Relaxed crystal structures

KMo4S8 (P-1), relaxed in r2SCAN:
{"group": "P-1", "cell": {"a": 5.724, "b": 6.514, "c": 8.38, "alpha": 101.04, "beta": 77.61, "gamma": 89.99}, "sites": [["K", "1h", 0.5, 0.5, 0.5], ["Mo", "2i", 0.1921, 0.1258, 0.0077], ["Mo", "2i", 0.1928, 0.6279, 0.0071], ["S", "2i", 0.0234, 0.4277, 0.2129], ["S", "2i", 0.0211, 0.9272, 0.2129], ["S", "2i", 0.5337, 0.1635, 0.1617], ["S", "2i", 0.5337, 0.6658, 0.1603]]}

KTi2Mo7S18 (P-6m2), relaxed in r2SCAN:
{"group": "P-6m2", "cell": {"a": 9.722, "c": 8.399}, "sites": [["K", "1b", 0, 0, 0.5], ["Mo", "1a", 0, 0, 0], ["Mo", "6l", 0.3333, 0.0022, 0], ["Ti", "1c", "1/3", "2/3", 0], ["Ti", "1e", "2/3", "1/3", 0], ["S", "6n", 0.1115, 0.8885, 0.1817], ["S", "6n", 0.4466, 0.5534, 0.1802], ["S", "6n", 0.7786, 0.2214, 0.1816]]}

KScMo12S26 (P-6), relaxed in r2SCAN:
{"group": "P-6", "cell": {"a": 11.639, "c": 8.237}, "sites": [["K", "1b", 0, 0, 0.5], ["Sc", "1a", 0, 0, 0], ["Mo", "3j", 0.2341, 0.9196, 0], ["Mo", "3j", 0.7612, 0.0754, 0], ["Mo", "3j", 0.1548, 0.6153, 0], ["Mo", "3j", 0.8454, 0.3809, 0], ["S", "6l", 0.138, 0.1931, 0.1865], ["S", "6l", 0.7465, 0.6433, 0.186], ["S", "6l", 0.4418, 0.4157, 0.187], ["S", "6l", 0.2068, 0.4907, 0.1878], ["S", "2i", "2/3", "1/3", 0.1867]]}

KMo4Se2S6 (P-1), relaxed in r2SCAN:
{"group": "P-1", "cell": {"a": 5.751, "b": 6.575, "c": 8.355, "alpha": 101.53, "beta": 77.24, "gamma": 89.99}, "sites": [["K", "1h", 0.5, 0.5, 0.5], ["Mo", "2i", 0.1947, 0.1275, 0.0065], ["Mo", "2i", 0.1919, 0.6264, 0.0086], ["S", "2i", 0.021, 0.4282, 0.2127], ["Se", "2i", 0.014, 0.9352, 0.2332], ["S", "2i", 0.5334, 0.1658, 0.1594], ["S", "2i", 0.5325, 0.6656, 0.161]]}

K2VMo7S16 (P1), relaxed in r2SCAN:
{"group": "P1", "cell": {"a": 8.674, "b": 8.706, "c": 8.39, "alpha": 106.95, "beta": 90.33, "gamma": 82.49}, "sites": [["K", "1a", 0.5, 0, 0.5], ["K", "1a", 0.0028, 0.5022, 0.4905], ["V", "1a", 0.1554, 0.9637, 0.001], ["Mo", "1a", 0.6627, 0.4796, 0.0014], ["Mo", "1a", 0.8283, 0.0351, 0.9869], ["Mo", "1a", 0.3457, 0.5502, 0.9874], ["Mo", "1a", 0.4203, 0.2375, 0.0017], ["Mo", "1a", 0.903, 0.7259, 0.0023], ["Mo", "1a", 0.584, 0.7922, 0.9888], ["Mo", "1a", 0.1023, 0.314, 0.9897], ["S", "1a", 0.227, 0.2108, 0.1933], ["S", "1a", 0.7248, 0.7148, 0.2096], ["S", "1a", 0.7694, 0.8047, 0.7796], ["S", "1a", 0.2822, 0.3121, 0.7797], ["S", "1a", 0.4791, 0.4695, 0.2093], ["S", "1a", 0.9752, 0.9638, 0.2022], ["S", "1a", 0.5269, 0.5584, 0.7805], ["S", "1a", 0.0286, 0.0647, 0.8044], ["S", "1a", 0.346, 0.8312, 0.1616], ["S", "1a", 0.8546, 0.3233, 0.1477], ["S", "1a", 0.6533, 0.1934, 0.8271], ["S", "1a", 0.1518, 0.6992, 0.836], ["S", "1a", 0.5996, 0.0826, 0.1613], ["S", "1a", 0.0983, 0.585, 0.159], ["S", "1a", 0.3947, 0.9494, 0.8446], ["S", "1a", 0.9033, 0.4461, 0.8282]]}

K2NbMo7S16 (P1), relaxed in r2SCAN:
{"group": "P1", "cell": {"a": 8.723, "b": 8.763, "c": 8.425, "alpha": 107.11, "beta": 90.03, "gamma": 82.48}, "sites": [["K", "1a", 0.5, 0, 0.5], ["K", "1a", -0.0106, 0.4984, 0.4895], ["Nb", "1a", 0.1495, 0.9628, 0.0034], ["Mo", "1a", 0.6575, 0.4735, -0.0002], ["Mo", "1a", 0.8196, 0.03, 0.9867], ["Mo", "1a", 0.3416, 0.5447, 0.9886], ["Mo", "1a", 0.4133, 0.2334, 0.0025], ["Mo", "1a", 0.8965, 0.7218, 0.0031], ["Mo", "1a", 0.5789, 0.7855, 0.9893], ["Mo", "1a", 0.0957, 0.3169, 0.9909], ["S", "1a", 0.2209, 0.2158, 0.2], ["S", "1a", 0.7184, 0.7071, 0.2076], ["S", "1a", 0.7654, 0.7984, 0.7811], ["S", "1a", 0.2784, 0.307, 0.7816], ["S", "1a", 0.4752, 0.4633, 0.2073], ["S", "1a", 0.9589, 0.9596, 0.2095], ["S", "1a", 0.5221, 0.5531, 0.7815], ["S", "1a", 0.0175, 0.0652, 0.8009], ["S", "1a", 0.3463, 0.822, 0.1674], ["S", "1a", 0.8477, 0.3187, 0.1446], ["S", "1a", 0.6475, 0.1885, 0.8288], ["S", "1a", 0.1457, 0.6866, 0.8337], ["S", "1a", 0.5922, 0.0772, 0.1602], ["S", "1a", 0.0928, 0.5829, 0.1619], ["S", "1a", 0.3964, 0.944, 0.8408], ["S", "1a", 0.8982, 0.4419, 0.8291]]}

KTi3Mo10S26 (P-6), relaxed in r2SCAN:
{"group": "P-6", "cell": {"a": 11.65, "c": 8.455}, "sites": [["K", "1b", 0, 0, 0.5], ["Mo", "1a", 0, 0, 0], ["Mo", "3j", 0.2332, 0.9244, 0], ["Mo", "3j", 0.7718, 0.0715, 0], ["Mo", "3j", 0.1557, 0.6184, 0], ["Ti", "3j", 0.8512, 0.3872, 0], ["S", "6l", 0.124, 0.1799, 0.182], ["S", "6l", 0.7477, 0.643, 0.181], ["S", "6l", 0.4303, 0.4066, 0.1806], ["S", "6l", 0.203, 0.4883, 0.182], ["S", "2i", "2/3", "1/3", 0.1757]]}

KMo6S12 (P-1), relaxed in r2SCAN:
{"group": "P-1", "cell": {"a": 6.569, "b": 8.633, "c": 8.448, "alpha": 106.49, "beta": 84.83, "gamma": 101.93}, "sites": [["K", "1b", 0, 0, 0.5], ["Mo", "2i", 0.8793, 0.1878, 0.0089], ["Mo", "2i", 0.2135, 0.52, 0.0079], ["Mo", "2i", 0.5468, 0.8532, 0.007], ["S", "2i", 0.9663, 0.4451, 0.2118], ["S", "2i", 0.2999, 0.778, 0.2111], ["S", "2i", 0.6334, 0.1109, 0.2118], ["S", "2i", 0.1322, 0.0999, 0.1608], ["S", "2i", 0.4655, 0.4322, 0.1605], ["S", "2i", 0.798, 0.7654, 0.1604]]}

CsMo6S12 (P-1), relaxed in r2SCAN:
{"group": "P-1", "cell": {"a": 6.571, "b": 8.637, "c": 9.106, "alpha": 102.83, "beta": 88.29, "gamma": 101.88}, "sites": [["Cs", "1b", 0, 0, 0.5], ["Mo", "2i", 0.8805, 0.187, 0.0075], ["Mo", "2i", 0.2141, 0.5201, 0.0074], ["Mo", "2i", 0.5467, 0.8525, 0.0066], ["S", "2i", 0.9799, 0.4332, 0.1928], ["S", "2i", 0.3131, 0.7667, 0.193], ["S", "2i", 0.6469, 0.0994, 0.1928], ["S", "2i", 0.1428, 0.0912, 0.146], ["S", "2i", 0.4759, 0.4235, 0.1465], ["S", "2i", 0.8079, 0.7561, 0.146]]}

KMo6Se2S10 (P-1), relaxed in r2SCAN:
{"group": "P-1", "cell": {"a": 6.624, "b": 8.687, "c": 8.411, "alpha": 107.38, "beta": 85.28, "gamma": 102.22}, "sites": [["K", "1b", 0, 0, 0.5], ["Mo", "2i", 0.8801, 0.1866, 0.0103], ["Mo", "2i", 0.2093, 0.523, 0.01], ["Mo", "2i", 0.5456, 0.8549, 0.0057], ["S", "2i", 0.9681, 0.4491, 0.2143], ["S", "2i", 0.3019, 0.7838, 0.2111], ["S", "2i", 0.6372, 0.1138, 0.2139], ["S", "2i", 0.1339, 0.1011, 0.1624], ["Se", "2i", 0.4674, 0.4424, 0.1824], ["S", "2i", 0.7978, 0.7663, 0.1558]]}

KMo6Se2S10 (P-1), relaxed in revTPSS:
{"group": "P-1", "cell": {"a": 6.571, "b": 8.581, "c": 8.605, "alpha": 106.86, "beta": 84.92, "gamma": 103.1}, "sites": [["K", "1b", 0, 0, 0.5], ["Mo", "2i", 0.8792, 0.1845, 0.0097], ["Mo", "2i", 0.2118, 0.5236, 0.0099], ["Mo", "2i", 0.5477, 0.8553, 0.0062], ["S", "2i", 0.963, 0.4491, 0.21], ["S", "2i", 0.298, 0.785, 0.2087], ["S", "2i", 0.6315, 0.1148, 0.2112], ["S", "2i", 0.1306, 0.1034, 0.1627], ["Se", "2i", 0.464, 0.4431, 0.1806], ["S", "2i", 0.7959, 0.7679, 0.1556]]}

KMo5SeS9 (P-1), relaxed in revTPSS:
{"group": "P-1", "cell": {"a": 8.582, "b": 11.902, "c": 8.549, "alpha": 104.56, "beta": 90.16, "gamma": 116.32}, "sites": [["K", "2i", 0.4034, 0.2054, 0.5006], ["Mo", "2i", 0.0412, 0.1717, 0.0068], ["Mo", "2i", 0.4437, 0.374, 0.0078], ["Mo", "2i", 0.8406, 0.5778, 0.0105], ["Mo", "2i", 0.2381, 0.7751, 0.0094], ["Mo", "2i", 0.6377, 0.9715, 0.0073], ["S", "2i", 0.2476, 0.3627, 0.2093], ["S", "2i", 0.6447, 0.5656, 0.2117], ["S", "2i", 0.0459, 0.767, 0.2125], ["S", "2i", 0.4471, 0.9651, 0.2119], ["S", "2i", 0.8467, 0.163, 0.2084], ["S", "2i", 0.1394, 0.0545, 0.1611], ["S", "2i", 0.5417, 0.2553, 0.1608], ["Se", "2i", 0.9429, 0.4591, 0.179], ["S", "2i", 0.3346, 0.6526, 0.158], ["S", "2i", 0.7372, 0.8544, 0.1608]]}

KMo5Se2S8 (P-1), relaxed in revTPSS:
{"group": "P-1", "cell": {"a": 8.616, "b": 11.971, "c": 8.761, "alpha": 106.8, "beta": 90.61, "gamma": 116.51}, "sites": [["K", "2i", 0.4259, 0.2214, 0.4878], ["Mo", "2i", 0.0444, 0.1754, 0.0058], ["Mo", "2i", 0.4419, 0.3743, 0.0059], ["Mo", "2i", 0.8372, 0.576, 0.0108], ["Mo", "2i", 0.2304, 0.7694, 0.0083], ["Mo", "2i", 0.6465, 0.9797, 0.0113], ["S", "2i", 0.2563, 0.3711, 0.2067], ["S", "2i", 0.6511, 0.5715, 0.21], ["S", "2i", 0.0516, 0.7735, 0.211], ["S", "2i", 0.4508, 0.9718, 0.2063], ["S", "2i", 0.8577, 0.1773, 0.2088], ["S", "2i", 0.1459, 0.0613, 0.1557], ["S", "2i", 0.5424, 0.2572, 0.15], ["Se", "2i", 0.95, 0.4679, 0.1789], ["S", "2i", 0.3378, 0.6585, 0.1581], ["Se", "2i", 0.7477, 0.8691, 0.1827]]}

KMo5SeS9 (P-1), relaxed in r2SCAN:
{"group": "P-1", "cell": {"a": 8.677, "b": 11.965, "c": 8.378, "alpha": 104.64, "beta": 90.64, "gamma": 115.64}, "sites": [["K", "2i", 0.4014, 0.2033, 0.5035], ["Mo", "2i", 0.0353, 0.1699, 0.0083], ["Mo", "2i", 0.4416, 0.3736, 0.0089], ["Mo", "2i", 0.8453, 0.5806, 0.0093], ["Mo", "2i", 0.2426, 0.7772, 0.0069], ["Mo", "2i", 0.6375, 0.9719, 0.0066], ["S", "2i", 0.2469, 0.3594, 0.2119], ["S", "2i", 0.6471, 0.5637, 0.212], ["S", "2i", 0.0504, 0.7654, 0.2128], ["S", "2i", 0.4496, 0.9622, 0.2144], ["S", "2i", 0.8459, 0.1596, 0.2129], ["S", "2i", 0.1392, 0.0525, 0.1631], ["S", "2i", 0.5418, 0.2541, 0.1645], ["Se", "2i", 0.9454, 0.459, 0.1819], ["S", "2i", 0.3379, 0.6509, 0.1549], ["S", "2i", 0.7397, 0.8525, 0.1579]]}

KTi3Mo10S26 (Pm), relaxed in r2SCAN:
{"group": "Pm", "cell": {"a": 11.646, "b": 8.302, "c": 11.653, "beta": 120}, "sites": [["K", "1b", 0.5067, 0.5, 0.2898], ["Mo", "1a", 0, 0, 0.0001], ["Mo", "1a", 0.2302, 0, 0.9217], ["Mo", "1a", 0.0768, 0, 0.3087], ["Mo", "1a", 0.6918, 0, 0.7685], ["Mo", "1a", 0.7728, 0, 0.0708], ["Mo", "1a", 0.9295, 0, 0.7018], ["Mo", "1a", 0.2989, 0, 0.228], ["Mo", "1a", 0.1554, 0, 0.6175], ["Mo", "1a", 0.3814, 0, 0.5394], ["Mo", "1a", 0.4622, 0, 0.8445], ["Ti", "1a", 0.854, 0, 0.3878], ["Ti", "1a", 0.6104, 0, 0.4639], ["Ti", "1a", 0.5329, 0, 0.1478], ["S", "2c", 0.1241, 0.1865, 0.1792], ["S", "2c", 0.8212, 0.1864, 0.9447], ["S", "2c", 0.0548, 0.1866, 0.8763], ["S", "2c", 0.7475, 0.1833, 0.6437], ["S", "2c", 0.3557, 0.1844, 0.1025], ["S", "2c", 0.896, 0.1841, 0.252], ["S", "2c", 0.4302, 0.184, 0.4084], ["S", "2c", 0.5935, 0.1831, 0.0236], ["S", "2c", 0.9764, 0.184, 0.5702], ["S", "2c", 0.203, 0.1859, 0.4882], ["S", "2c", 0.5118, 0.1856, 0.7161], ["S", "2c", 0.2839, 0.1854, 0.796], ["S", "2c", 0.6682, 0.1776, 0.3338]]}

KTi3Mo10S26 (P-6), relaxed in r2SCAN:
{"group": "P-6", "cell": {"a": 11.655, "c": 8.248}, "sites": [["K", "1d", "1/3", "2/3", 0.5], ["Mo", "1a", 0, 0, 0], ["Mo", "3j", 0.2282, 0.9266, 0], ["Mo", "3j", 0.7734, 0.0824, 0], ["Ti", "3j", 0.1458, 0.6121, 0], ["Mo", "3j", 0.8433, 0.3828, 0], ["S", "6l", 0.1291, 0.1783, 0.1865], ["S", "6l", 0.7417, 0.6406, 0.1874], ["S", "6l", 0.4374, 0.4058, 0.1859], ["S", "6l", 0.2044, 0.485, 0.1819], ["S", "2i", "2/3", "1/3", 0.1872]]}

KTi3Mo10S26 (P63/m), relaxed in r2SCAN:
{"group": "P6_3/m", "cell": {"a": 11.655, "c": 16.458}, "sites": [["K", "2b", 0, 0, 0], ["Mo", "2d", "2/3", "1/3", 0.25], ["Mo", "6h", 0.8949, 0.26, 0.25], ["Mo", "6h", 0.4401, 0.4157, 0.25], ["Ti", "6h", 0.8125, 0.9454, 0.25], ["Mo", "6h", 0.5099, 0.7161, 0.25], ["S", "12i", 0.7958, 0.5116, 0.1566], ["S", "12i", 0.4084, 0.9739, 0.1561], ["S", "12i", 0.1041, 0.7392, 0.1568], ["S", "12i", 0.8711, 0.8183, 0.1588], ["S", "4f", "1/3", "2/3", 0.1562]]}
